Relaxed structures from a DFT study of N on C's site at the Si core of the basal 30° Shockley partial in SiC (P63mc)

They can include metastable forms and reference structures, such as a clean host or a free molecule. Learned potentials proposed many of the starting structures, and made any amorphous part.

The defect in the dipole's cell (C447NSi448, charge +1), relaxed in r2SCAN:
896
Lattice="19.1785 -20.1684 -0.681 18.2296 20.1684 0.7312 0 0 12.3107" pbc="T T T"
Si 11.869 0.265 0.047
Si 20.818 -2.2 0.134
C 15.397 -0.33 0.088
C 17.267 -17.957 0.191
Si 20.834 -17.332 0.195
C 20.886 -15.442 0.249
C 20.898 -5.352 0.243
Si 19.105 -4.729 0.23
C 19.054 -2.833 0.159
C 24.434 -2.798 0.186
Si 15.492 -2.219 0.194
Si 26.208 -2.141 0.197
C 15.551 -15.435 0.285
Si 19.114 -14.808 0.259
C 19.14 -12.913 0.29
C 24.501 -12.926 0.314
Si 15.586 -12.287 0.324
Si 20.926 -12.289 0.291
C 15.592 -10.404 0.325
C 20.932 -10.397 0.303
Si 17.37 -9.772 0.302
Si 22.714 -9.762 0.324
C 17.362 -7.879 0.285
C 22.707 -7.859 0.318
Si 15.582 -7.261 0.299
Si 20.918 -7.244 0.284
C 15.563 -5.376 0.272
Si 13.782 -4.756 0.312
Si 24.473 -4.697 0.279
C 13.743 -2.863 0.276
Si 10.25 -2.318 0.337
C 13.805 -12.905 0.364
C 10.257 -10.392 0.427
C 26.288 -10.402 0.385
Si 12.037 -9.774 0.375
C 12.033 -7.894 0.356
Si 10.253 -7.284 0.417
Si 26.285 -7.213 0.393
C 10.249 -5.414 0.421
C 26.281 -5.297 0.36
Si 28.071 -9.769 0.451
C 28.067 -7.855 0.478
Si 8.479 -4.784 0.496
Si 29.895 -4.699 0.544
C 8.486 -2.906 0.535
C 31.672 -5.348 0.597
C 29.937 -2.795 0.606
Si 8.667 0.248 0.592
C 3.219 -2.845 0.666
Si 4.998 -2.221 0.65
Si 31.754 -2.195 0.69
C 5.072 -0.327 0.749
C 31.877 -0.297 0.839
Si 3.324 0.313 0.777
Si 35.421 0.32 0.837
Si 30.147 0.34 0.909
C 3.424 2.203 0.873
Si 7.05 2.788 0.938
C 8.847 2.115 0.989
C 30.189 2.24 1.035
Si 33.74 2.846 0.96
C 7.09 4.685 0.996
Si 5.303 5.338 0.964
Si 7.112 7.86 1.041
Si 28.492 2.976 1.111
Si 10.698 5.297 1.122
Si 32.021 5.377 1.068
C 10.69 7.212 1.124
C 28.481 4.81 1.176
Si 26.705 5.425 1.235
C 26.708 7.295 1.232
Si 12.473 7.852 1.206
Si 28.487 7.907 1.172
C 12.465 9.754 1.216
Si 24.926 10.401 1.227
C 24.929 12.28 1.223
Si 12.472 12.922 1.248
C 25.026 2.253 1.322
C 12.498 4.684 1.259
C 23.187 4.752 1.322
Si 16.077 5.35 1.328
Si 21.403 5.374 1.343
C 16.054 7.246 1.284
C 21.386 7.264 1.31
Si 17.828 7.876 1.305
Si 23.154 7.897 1.284
C 17.819 9.765 1.293
C 23.15 9.775 1.267
Si 14.249 10.389 1.262
Si 19.596 10.399 1.293
C 14.253 12.291 1.282
C 19.604 12.292 1.3
Si 17.828 12.915 1.308
Si 23.158 12.909 1.27
C 17.852 14.805 1.339
C 23.174 14.791 1.301
Si 16.082 15.437 1.339
Si 21.41 15.431 1.337
Si 25.071 0.351 1.437
C 14.342 2.189 1.423
C 19.71 2.216 1.429
Si 12.524 2.786 1.354
Si 17.918 2.837 1.427
Si 23.225 2.868 1.375
C 17.868 4.726 1.359
C 16.131 17.334 1.4
Si 17.923 17.963 1.417
C 23.347 -0.295 1.529
Si 19.807 0.32 1.536
C 18.001 19.859 1.495
C 18.061 -0.322 1.575
Si 14.453 0.298 1.601
C 19.929 -17.959 1.72
Si 18.167 -17.328 1.738
C 16.395 -2.846 1.732
C 21.733 -2.821 1.696
Si 18.151 -2.21 1.686
Si 23.502 -2.183 1.69
C 12.664 -0.352 1.695
C 18.214 -15.44 1.793
Si 16.448 -14.804 1.823
Si 21.792 -14.815 1.797
C 21.818 -12.916 1.828
Si 18.253 -12.289 1.834
C 18.26 -10.402 1.84
Si 20.039 -9.767 1.838
C 14.694 -7.882 1.847
C 20.031 -7.871 1.825
Si 18.248 -7.253 1.817
C 18.226 -5.364 1.781
C 23.583 -5.331 1.821
Si 16.441 -4.739 1.793
Si 21.782 -4.718 1.776
C 27.205 -2.715 1.819
Si 12.829 -2.234 1.808
C 16.47 -12.913 1.854
Si 12.926 -12.274 1.913
Si 23.607 -12.294 1.851
C 12.927 -10.399 1.906
C 23.61 -10.395 1.869
Si 14.703 -9.771 1.867
Si 25.394 -9.76 1.914
C 25.388 -7.846 1.921
Si 12.914 -7.266 1.883
Si 23.598 -7.23 1.862
C 12.894 -5.38 1.867
Si 11.114 -4.758 1.944
Si 27.191 -4.657 1.905
Si 9.364 -9.773 1.974
C 9.362 -7.899 1.962
Si 7.589 -7.275 2.022
Si 28.966 -7.225 2.034
C 7.598 -5.401 2.045
C 11.068 -2.832 1.951
C 28.975 -5.315 2.052
Si 5.838 -4.749 2.105
Si 7.665 -2.259 2.117
Si 29.046 -2.163 2.146
Si 32.582 -4.724 2.16
C 5.876 -2.856 2.163
C 32.631 -2.824 2.228
Si 2.348 -2.208 2.216
C 7.826 -0.367 2.195
Si 34.433 -2.202 2.266
C 2.418 -0.314 2.293
Si 0.667 0.319 2.316
Si 6.025 0.287 2.277
Si 27.632 0.544 2.332
C 34.519 -0.306 2.366
Si 32.764 0.328 2.403
C 6.125 2.175 2.445
Si 4.343 2.82 2.43
C 29.264 -0.274 2.462
C 32.841 2.219 2.494
C 4.394 4.713 2.487
Si 9.781 2.727 2.62
Si 31.098 2.866 2.564
C 9.791 4.646 2.626
C 31.124 4.75 2.613
Si 8.001 5.309 2.559
C 8.008 7.222 2.585
N 27.617 2.371 2.704
Si 29.377 5.422 2.693
C 29.375 7.292 2.702
Si 9.793 7.849 2.653
C 9.787 9.756 2.68
Si 11.57 10.392 2.746
Si 25.831 2.925 2.83
C 25.842 4.777 2.798
Si 13.396 5.329 2.8
Si 24.052 5.395 2.846
C 13.376 7.231 2.761
C 24.048 7.276 2.821
Si 15.154 7.866 2.811
Si 20.493 7.885 2.846
Si 25.817 7.906 2.777
C 15.144 9.759 2.807
C 20.487 9.77 2.83
C 25.816 9.776 2.758
Si 16.925 10.394 2.829
Si 22.261 10.403 2.81
C 11.569 12.301 2.773
C 16.932 12.291 2.843
C 22.268 12.29 2.811
Si 15.153 12.914 2.831
Si 20.495 12.915 2.839
C 11.608 2.136 2.897
C 22.362 2.23 2.93
C 15.193 4.713 2.868
C 20.53 4.736 2.894
Si 18.745 5.361 2.89
C 18.722 7.255 2.851
C 15.178 14.808 2.862
C 20.517 14.801 2.87
Si 18.749 15.435 2.888
C 18.794 17.33 2.946
C 26.068 -0.22 2.999
Si 22.445 0.335 3.048
C 17.04 2.206 2.976
Si 15.24 2.824 2.95
Si 20.576 2.848 2.953
C 15.405 -0.334 3.132
C 20.702 -0.311 3.094
Si 17.15 0.31 3.089
C 19.052 -2.833 3.24
Si 20.815 -2.2 3.214
C 17.266 -17.957 3.268
Si 20.836 -17.333 3.271
C 20.887 -15.442 3.326
Si 19.114 -14.809 3.337
C 15.563 -5.376 3.346
C 20.897 -5.352 3.322
Si 19.104 -4.729 3.309
C 13.744 -2.867 3.333
C 24.455 -2.777 3.263
Si 15.492 -2.223 3.259
Si 26.244 -2.117 3.289
Si 11.792 0.255 3.296
C 15.551 -15.435 3.361
C 13.806 -12.905 3.44
C 19.14 -12.914 3.368
C 24.499 -12.923 3.392
Si 15.587 -12.287 3.4
Si 20.926 -12.289 3.369
C 15.592 -10.404 3.399
C 20.932 -10.398 3.38
Si 17.37 -9.772 3.379
Si 22.714 -9.763 3.402
C 12.033 -7.894 3.433
C 17.362 -7.879 3.361
C 22.706 -7.861 3.396
Si 15.583 -7.261 3.376
Si 20.918 -7.244 3.363
C 26.284 -5.297 3.436
Si 13.783 -4.758 3.384
Si 24.482 -4.688 3.356
C 10.256 -10.391 3.504
C 26.288 -10.402 3.462
Si 12.037 -9.774 3.451
Si 28.071 -9.769 3.529
Si 10.253 -7.286 3.486
Si 26.286 -7.213 3.469
C 10.248 -5.417 3.492
C 28.067 -7.854 3.555
Si 8.476 -4.79 3.584
Si 29.894 -4.701 3.626
C 8.474 -2.917 3.646
Si 10.229 -2.316 3.598
C 31.672 -5.349 3.675
C 3.22 -2.844 3.737
C 29.934 -2.798 3.693
Si 4.999 -2.221 3.72
Si 31.75 -2.19 3.775
C 5.082 -0.326 3.792
Si 3.328 0.312 3.834
Si 8.594 0.263 3.841
C 31.857 -0.293 3.933
Si 35.423 0.321 3.916
C 3.426 2.202 3.948
Si 30.105 0.343 4.014
Si 7.036 2.803 4.023
Si 33.74 2.847 4.037
Si 5.3 5.343 4.043
C 8.812 2.139 4.086
C 30.181 2.237 4.091
C 7.082 4.696 4.075
Si 32.022 5.377 4.146
Si 7.111 7.86 4.118
C 10.218 -0.506 4.16
Si 28.479 2.933 4.236
C 28.477 4.787 4.23
Si 10.7 5.297 4.197
C 10.691 7.212 4.2
Si 28.486 7.909 4.249
C 12.504 4.688 4.33
Si 26.708 5.42 4.324
C 26.709 7.292 4.309
Si 12.473 7.852 4.284
C 12.465 9.754 4.294
C 23.151 9.775 4.342
Si 14.249 10.389 4.34
Si 24.926 10.401 4.305
C 24.929 12.281 4.299
Si 12.472 12.922 4.326
Si 23.158 12.91 4.345
C 25.013 2.261 4.385
Si 12.538 2.796 4.426
Si 23.222 2.869 4.445
C 17.866 4.725 4.437
C 23.185 4.753 4.399
Si 16.076 5.348 4.406
Si 21.403 5.375 4.42
C 16.053 7.245 4.362
C 21.386 7.264 4.387
Si 17.827 7.876 4.382
Si 23.154 7.897 4.362
C 17.818 9.765 4.37
Si 19.596 10.399 4.37
C 14.253 12.291 4.36
C 19.604 12.292 4.378
Si 17.828 12.915 4.386
C 17.853 14.804 4.418
C 23.174 14.792 4.374
Si 16.082 15.437 4.417
Si 21.41 15.432 4.412
Si 25.11 0.367 4.508
C 14.359 2.191 4.495
C 19.707 2.215 4.507
Si 17.915 2.835 4.506
C 16.132 17.333 4.478
Si 17.923 17.963 4.495
C 23.366 -0.286 4.588
Si 19.797 0.32 4.615
C 18.001 19.859 4.574
C 18.043 -0.32 4.656
Si 14.537 0.297 4.663
C 19.931 -17.96 4.797
Si 18.167 -17.33 4.816
C 16.384 -2.843 4.811
C 21.737 -2.818 4.77
Si 18.143 -2.209 4.765
Si 23.506 -2.175 4.764
C 12.848 -0.367 4.751
C 18.214 -15.44 4.87
Si 16.447 -14.805 4.901
Si 21.789 -14.811 4.876
C 16.469 -12.913 4.932
C 21.817 -12.913 4.906
Si 18.252 -12.289 4.912
Si 23.606 -12.294 4.929
C 18.259 -10.402 4.917
C 23.61 -10.395 4.947
Si 14.707 -9.777 4.944
Si 20.039 -9.768 4.916
C 14.705 -7.895 4.924
C 20.029 -7.871 4.903
Si 18.246 -7.253 4.894
Si 23.598 -7.23 4.937
C 12.928 -5.419 4.944
C 18.223 -5.364 4.859
C 23.584 -5.332 4.893
Si 16.436 -4.738 4.871
Si 21.784 -4.717 4.852
C 27.2 -2.729 4.9
Si 12.874 -2.261 4.881
Si 12.924 -12.275 4.989
C 12.927 -10.399 4.983
Si 25.394 -9.76 4.992
C 9.365 -7.892 5.04
C 25.389 -7.846 4.998
Si 12.93 -7.286 4.961
Si 11.154 -4.837 5.018
Si 27.19 -4.661 4.983
C 11.168 -3.009 5.02
Si 9.366 -9.77 5.053
Si 7.588 -7.277 5.101
Si 28.966 -7.227 5.112
C 7.59 -5.406 5.125
C 28.974 -5.32 5.13
Si 5.828 -4.755 5.183
Si 32.584 -4.725 5.237
C 5.843 -2.87 5.243
Si 7.602 -2.251 5.199
Si 29.024 -2.154 5.227
C 32.636 -2.828 5.303
Si 2.355 -2.209 5.293
Si 34.435 -2.203 5.343
C 7.614 -0.357 5.296
C 2.436 -0.313 5.37
C 34.525 -0.306 5.44
Si 0.674 0.317 5.393
Si 5.928 0.303 5.369
C 29.162 -0.265 5.518
Si 32.774 0.328 5.472
C 6.1 2.189 5.525
Si 4.333 2.832 5.51
C 32.838 2.219 5.566
Si 31.091 2.865 5.639
C 4.387 4.721 5.566
Si 8.003 5.31 5.636
Si 9.8 2.74 5.687
C 9.797 4.653 5.702
C 31.122 4.749 5.687
C 8.008 7.223 5.663
Si 9.793 7.848 5.731
C 27.585 2.362 5.753
Si 29.371 5.417 5.762
C 13.375 7.229 5.839
C 29.374 7.289 5.773
C 9.787 9.756 5.758
C 25.817 9.778 5.835
Si 11.57 10.391 5.824
C 10.245 -0.515 5.9
Si 25.833 2.933 5.904
C 15.191 4.713 5.949
C 25.821 4.797 5.877
Si 13.393 5.326 5.881
Si 24.048 5.404 5.925
C 18.723 7.255 5.928
C 24.042 7.284 5.899
Si 15.154 7.865 5.889
Si 20.493 7.886 5.924
Si 25.816 7.907 5.855
C 15.144 9.758 5.885
C 20.487 9.77 5.907
Si 16.925 10.394 5.907
Si 22.262 10.403 5.887
C 11.57 12.301 5.85
C 16.932 12.29 5.92
C 22.269 12.291 5.888
Si 15.153 12.914 5.909
Si 20.496 12.916 5.917
C 15.179 14.807 5.94
C 20.518 14.802 5.948
C 25.948 -0.287 6.05
C 11.639 2.154 5.956
C 22.367 2.23 6.005
Si 15.236 2.823 6.031
Si 20.579 2.848 6.029
C 20.531 4.735 5.97
Si 18.746 5.361 5.967
Si 18.75 15.436 5.966
C 18.797 17.331 6.023
Si 22.457 0.335 6.116
Si 27.59 0.544 6.142
C 17.038 2.206 6.058
C 15.397 -0.33 6.243
C 20.71 -0.311 6.166
Si 11.869 0.265 6.202
Si 17.146 0.311 6.187
C 17.264 -17.958 6.345
C 19.054 -2.833 6.314
C 24.433 -2.8 6.342
Si 15.492 -2.219 6.349
Si 20.818 -2.2 6.289
Si 20.834 -17.332 6.35
C 15.549 -15.436 6.439
C 20.886 -15.442 6.404
Si 19.113 -14.809 6.415
C 19.14 -12.913 6.446
Si 20.926 -12.289 6.447
C 17.362 -7.879 6.44
Si 20.918 -7.244 6.439
C 15.563 -5.376 6.427
C 20.898 -5.353 6.398
Si 19.105 -4.729 6.385
Si 24.473 -4.698 6.435
C 13.743 -2.863 6.431
Si 26.208 -2.143 6.356
C 13.803 -12.906 6.518
C 24.501 -12.926 6.47
Si 15.585 -12.288 6.479
C 15.592 -10.405 6.48
C 20.932 -10.398 6.458
C 26.288 -10.402 6.54
Si 12.037 -9.774 6.531
Si 17.369 -9.772 6.457
Si 22.714 -9.762 6.479
C 12.033 -7.894 6.512
C 22.706 -7.86 6.473
Si 15.582 -7.261 6.454
Si 26.285 -7.213 6.548
C 26.281 -5.298 6.515
Si 13.782 -4.756 6.467
Si 10.25 -2.318 6.493
C 10.257 -10.393 6.581
Si 28.071 -9.769 6.607
C 28.067 -7.855 6.633
Si 10.253 -7.285 6.573
C 10.249 -5.414 6.577
Si 8.479 -4.784 6.651
Si 29.896 -4.702 6.7
C 8.486 -2.906 6.691
Si 8.667 0.248 6.747
C 31.673 -5.35 6.753
C 3.219 -2.845 6.821
C 29.94 -2.802 6.761
Si 4.998 -2.221 6.806
Si 31.755 -2.195 6.846
C 5.072 -0.327 6.904
Si 3.324 0.313 6.932
C 31.879 -0.298 6.993
Si 35.42 0.32 6.993
C 3.423 2.203 7.029
Si 30.144 0.34 7.069
C 8.847 2.115 7.145
Si 7.05 2.788 7.093
Si 33.736 2.845 7.114
Si 5.303 5.338 7.12
C 30.197 2.239 7.176
C 7.09 4.685 7.151
Si 32.017 5.375 7.223
Si 7.112 7.86 7.196
Si 28.48 2.968 7.29
C 28.487 4.822 7.313
Si 10.698 5.297 7.278
C 10.69 7.212 7.28
Si 28.486 7.905 7.326
C 12.498 4.684 7.414
Si 26.708 5.423 7.397
C 16.054 7.246 7.439
C 26.707 7.297 7.387
Si 12.473 7.852 7.362
Si 23.152 7.899 7.44
C 12.465 9.754 7.372
C 17.819 9.765 7.448
C 23.15 9.776 7.421
Si 14.249 10.389 7.417
Si 19.596 10.4 7.448
Si 24.926 10.401 7.383
C 14.253 12.291 7.438
C 24.929 12.28 7.378
Si 12.473 12.921 7.404
Si 23.158 12.909 7.425
C 25 2.252 7.469
Si 12.525 2.786 7.51
Si 23.222 2.867 7.528
C 17.867 4.726 7.514
C 23.183 4.753 7.478
Si 16.077 5.35 7.483
Si 21.402 5.374 7.498
C 21.384 7.265 7.465
Si 17.828 7.876 7.46
C 19.604 12.292 7.455
Si 17.828 12.915 7.464
C 17.852 14.805 7.495
C 23.174 14.791 7.456
Si 16.081 15.437 7.494
Si 21.41 15.431 7.492
Si 25.071 0.35 7.596
C 14.343 2.189 7.578
C 19.71 2.216 7.583
Si 17.919 2.837 7.582
C 16.131 17.334 7.556
Si 17.922 17.963 7.572
C 18.061 -0.322 7.731
C 23.344 -0.297 7.683
Si 19.807 0.32 7.691
C 18 19.859 7.65
Si 18.151 -2.21 7.842
Si 23.5 -2.184 7.846
C 12.664 -0.352 7.85
Si 14.453 0.298 7.756
C 19.927 -17.959 7.875
Si 18.164 -17.329 7.893
C 18.212 -15.44 7.948
C 18.226 -5.365 7.936
Si 16.441 -4.739 7.948
Si 21.782 -4.719 7.931
C 16.395 -2.846 7.888
C 21.731 -2.822 7.851
Si 16.446 -14.805 7.978
Si 21.792 -14.815 7.952
C 16.469 -12.914 8.009
C 21.818 -12.916 7.984
Si 18.252 -12.29 7.989
Si 23.606 -12.294 8.006
C 18.259 -10.402 7.995
C 23.61 -10.395 8.024
Si 14.703 -9.771 8.022
Si 20.039 -9.768 7.994
C 14.694 -7.882 8.002
C 20.031 -7.871 7.98
Si 12.914 -7.266 8.038
Si 18.248 -7.253 7.972
Si 23.597 -7.231 8.017
C 12.894 -5.38 8.023
C 23.582 -5.334 7.975
C 27.207 -2.721 7.973
Si 12.829 -2.234 7.963
Si 12.924 -12.274 8.068
C 12.927 -10.399 8.061
Si 9.365 -9.774 8.13
Si 25.394 -9.761 8.07
C 9.363 -7.9 8.117
C 25.388 -7.847 8.076
Si 11.114 -4.758 8.099
Si 27.192 -4.658 8.06
C 11.068 -2.832 8.106
Si 7.589 -7.276 8.177
Si 28.966 -7.226 8.19
C 7.598 -5.401 8.2
C 28.976 -5.317 8.208
Si 5.838 -4.75 8.261
Si 32.582 -4.724 8.316
C 5.876 -2.856 8.319
Si 7.665 -2.259 8.273
Si 29.051 -2.163 8.301
C 32.631 -2.825 8.384
Si 2.348 -2.208 8.371
Si 34.432 -2.203 8.422
C 7.826 -0.367 8.351
C 2.418 -0.313 8.449
Si 6.025 0.287 8.432
C 34.519 -0.306 8.521
Si 0.666 0.319 8.471
Si 27.635 0.548 8.503
C 29.272 -0.293 8.612
Si 32.763 0.327 8.558
C 6.124 2.175 8.6
C 32.841 2.218 8.649
Si 4.343 2.82 8.585
C 4.394 4.713 8.643
Si 31.093 2.861 8.718
Si 8.001 5.309 8.715
C 8.008 7.222 8.74
Si 9.781 2.727 8.775
C 9.792 4.646 8.781
C 31.122 4.748 8.768
Si 29.37 5.419 8.845
Si 9.793 7.849 8.808
C 9.787 9.756 8.835
C 27.617 2.368 8.855
C 13.376 7.231 8.916
C 29.375 7.293 8.857
Si 25.815 7.906 8.932
C 25.815 9.777 8.914
Si 11.57 10.391 8.901
C 11.57 12.3 8.928
Si 25.85 2.921 8.978
C 15.193 4.713 9.023
C 20.529 4.736 9.049
C 25.826 4.791 8.952
Si 13.396 5.329 8.955
Si 18.745 5.361 9.046
Si 24.052 5.4 9
C 18.722 7.255 9.006
C 24.043 7.282 8.976
Si 15.155 7.866 8.966
Si 20.492 7.886 9.002
C 15.144 9.759 8.962
C 20.486 9.77 8.985
Si 16.926 10.394 8.985
Si 22.261 10.404 8.965
C 16.932 12.291 8.998
C 22.268 12.291 8.966
Si 15.153 12.914 8.986
Si 20.495 12.915 8.995
C 15.178 14.808 9.018
C 20.516 14.801 9.026
Si 18.749 15.436 9.043
C 26.056 -0.246 9.148
C 11.608 2.136 9.052
C 17.042 2.206 9.131
C 22.359 2.229 9.086
Si 15.241 2.824 9.106
Si 20.577 2.848 9.108
C 18.794 17.33 9.101
C 20.702 -0.312 9.249
Si 17.151 0.31 9.245
Si 22.445 0.334 9.203
C 15.406 -0.334 9.287
C 17.265 -17.957 9.424
Si 20.835 -17.333 9.426
C 19.051 -2.834 9.395
C 24.449 -2.787 9.418
Si 15.492 -2.223 9.414
Si 20.814 -2.2 9.369
Si 26.235 -2.121 9.436
C 15.55 -15.435 9.517
C 20.886 -15.442 9.481
Si 19.113 -14.809 9.492
C 19.14 -12.914 9.523
C 24.499 -12.923 9.547
Si 20.926 -12.29 9.524
C 20.932 -10.398 9.536
Si 17.369 -9.772 9.534
C 17.362 -7.88 9.516
Si 15.583 -7.261 9.531
Si 20.918 -7.245 9.518
C 15.564 -5.376 9.502
C 20.896 -5.353 9.477
Si 13.783 -4.758 9.539
Si 19.104 -4.729 9.464
Si 24.479 -4.692 9.511
C 13.744 -2.867 9.488
Si 11.792 0.255 9.451
C 13.804 -12.905 9.596
Si 15.585 -12.288 9.556
C 15.592 -10.405 9.555
C 26.288 -10.403 9.618
Si 12.037 -9.774 9.607
Si 22.714 -9.764 9.557
C 12.033 -7.894 9.589
C 22.706 -7.862 9.551
Si 10.253 -7.286 9.641
Si 26.286 -7.213 9.625
C 10.248 -5.417 9.647
C 26.283 -5.298 9.591
C 10.257 -10.392 9.661
Si 28.071 -9.769 9.684
C 28.067 -7.855 9.71
Si 8.476 -4.79 9.74
C 31.672 -5.35 9.831
Si 29.894 -4.702 9.782
C 8.474 -2.917 9.801
Si 10.229 -2.316 9.753
C 3.22 -2.844 9.893
C 29.935 -2.802 9.851
Si 4.999 -2.221 9.875
Si 31.749 -2.19 9.93
C 5.081 -0.326 9.947
Si 3.328 0.312 9.989
Si 8.594 0.263 9.997
C 31.857 -0.293 10.09
Si 35.423 0.32 10.071
C 3.426 2.202 10.103
Si 30.103 0.351 10.161
C 8.812 2.139 10.241
Si 7.036 2.803 10.178
Si 33.738 2.846 10.193
C 7.082 4.696 10.231
Si 5.3 5.343 10.198
C 10.218 -0.507 10.315
C 30.201 2.24 10.264
Si 32.019 5.375 10.299
Si 7.111 7.86 10.274
Si 28.478 2.934 10.374
C 28.483 4.803 10.398
Si 10.7 5.297 10.352
C 10.691 7.212 10.356
Si 12.473 7.852 10.439
Si 28.486 7.907 10.405
C 12.465 9.753 10.45
C 25 2.262 10.544
C 12.504 4.688 10.485
Si 26.71 5.42 10.47
C 16.053 7.245 10.517
C 21.385 7.265 10.542
C 26.708 7.295 10.464
Si 17.828 7.876 10.538
Si 23.152 7.899 10.516
C 17.818 9.765 10.526
C 23.15 9.777 10.498
Si 14.249 10.389 10.495
Si 19.596 10.399 10.526
Si 24.926 10.402 10.46
C 14.253 12.291 10.515
C 19.604 12.292 10.533
C 24.93 12.281 10.455
Si 12.473 12.921 10.482
Si 17.828 12.915 10.542
Si 23.158 12.91 10.501
C 23.174 14.792 10.529
Si 12.538 2.796 10.581
Si 23.223 2.868 10.601
C 17.867 4.725 10.593
C 23.183 4.754 10.554
Si 16.076 5.348 10.562
Si 21.403 5.375 10.575
C 17.853 14.804 10.573
Si 16.082 15.437 10.572
Si 21.41 15.432 10.568
C 16.132 17.333 10.633
C 23.366 -0.289 10.744
Si 25.111 0.369 10.653
C 14.359 2.191 10.65
C 19.709 2.215 10.664
Si 17.917 2.835 10.662
Si 17.923 17.963 10.65
C 18.001 19.859 10.73
C 18.044 -0.32 10.812
Si 14.538 0.297 10.818
Si 19.798 0.319 10.771
C 21.735 -2.82 10.926
Si 18.144 -2.209 10.92
Si 23.505 -2.177 10.917
C 12.848 -0.367 10.906
C 19.931 -17.96 10.953
Si 18.167 -17.33 10.971
C 18.214 -15.44 11.026
Si 21.789 -14.811 11.031
Si 18.246 -7.253 11.05
C 18.223 -5.364 11.014
C 23.584 -5.334 11.05
Si 16.436 -4.738 11.027
Si 21.784 -4.717 11.008
C 16.384 -2.843 10.967
Si 12.874 -2.261 11.037
Si 16.447 -14.805 11.056
C 16.469 -12.913 11.087
C 21.817 -12.913 11.062
Si 12.924 -12.275 11.146
Si 18.252 -12.289 11.067
Si 23.606 -12.294 11.085
C 12.927 -10.399 11.139
C 18.259 -10.402 11.073
C 23.61 -10.395 11.103
Si 14.708 -9.777 11.099
Si 20.039 -9.768 11.072
Si 25.394 -9.76 11.147
C 14.705 -7.895 11.08
C 20.03 -7.871 11.058
Si 12.93 -7.286 11.116
Si 23.598 -7.231 11.093
C 12.928 -5.419 11.1
Si 27.189 -4.66 11.138
C 27.197 -2.729 11.054
Si 9.366 -9.77 11.208
C 9.365 -7.892 11.196
C 25.389 -7.846 11.154
Si 11.154 -4.837 11.173
C 11.168 -3.009 11.176
Si 7.588 -7.277 11.256
Si 28.966 -7.227 11.268
C 7.59 -5.406 11.281
C 28.973 -5.32 11.286
Si 5.828 -4.755 11.339
Si 32.584 -4.725 11.392
C 5.843 -2.87 11.398
Si 7.602 -2.251 11.354
Si 2.355 -2.209 11.449
Si 29.02 -2.15 11.378
C 32.636 -2.828 11.459
Si 34.434 -2.203 11.498
C 7.614 -0.357 11.451
C 2.437 -0.313 11.525
Si 0.675 0.317 11.548
Si 5.928 0.303 11.524
C 34.525 -0.306 11.596
Si 32.774 0.329 11.626
C 29.156 -0.257 11.677
C 6.1 2.189 11.68
C 32.842 2.219 11.731
Si 4.333 2.832 11.665
C 4.387 4.721 11.721
Si 9.8 2.74 11.842
Si 31.096 2.866 11.791
C 31.124 4.749 11.847
Si 8.003 5.31 11.792
C 8.008 7.223 11.818
C 27.587 2.38 11.937
C 9.797 4.653 11.858
Si 29.373 5.418 11.915
C 29.374 7.29 11.936
Si 9.793 7.848 11.886
C 9.787 9.756 11.913
Si 25.833 2.938 12.045
C 25.821 4.801 12.031
Si 13.393 5.326 12.036
C 13.375 7.229 11.995
Si 15.154 7.865 12.044
Si 25.816 7.907 12.008
C 15.144 9.758 12.04
C 25.817 9.778 11.991
Si 11.57 10.391 11.979
Si 22.262 10.404 12.043
C 11.569 12.301 12.006
C 22.269 12.291 12.044
C 10.245 -0.515 12.055
C 11.639 2.154 12.111
C 15.191 4.713 12.104
C 20.532 4.735 12.127
Si 18.746 5.361 12.123
Si 24.047 5.405 12.075
C 18.723 7.255 12.084
C 24.042 7.285 12.053
Si 20.494 7.885 12.079
C 20.487 9.77 12.063
Si 16.925 10.394 12.062
C 16.932 12.291 12.076
Si 15.153 12.914 12.064
Si 20.496 12.916 12.072
C 15.179 14.807 12.095
C 20.518 14.802 12.103
Si 18.751 15.436 12.121
C 25.952 -0.28 12.208
C 17.038 2.206 12.213
C 22.371 2.229 12.166
Si 15.236 2.823 12.186
Si 20.581 2.848 12.187
C 18.798 17.331 12.179
C 20.711 -0.311 12.322
Si 17.146 0.311 12.342
Si 22.458 0.334 12.269
Si 27.588 0.56 12.288
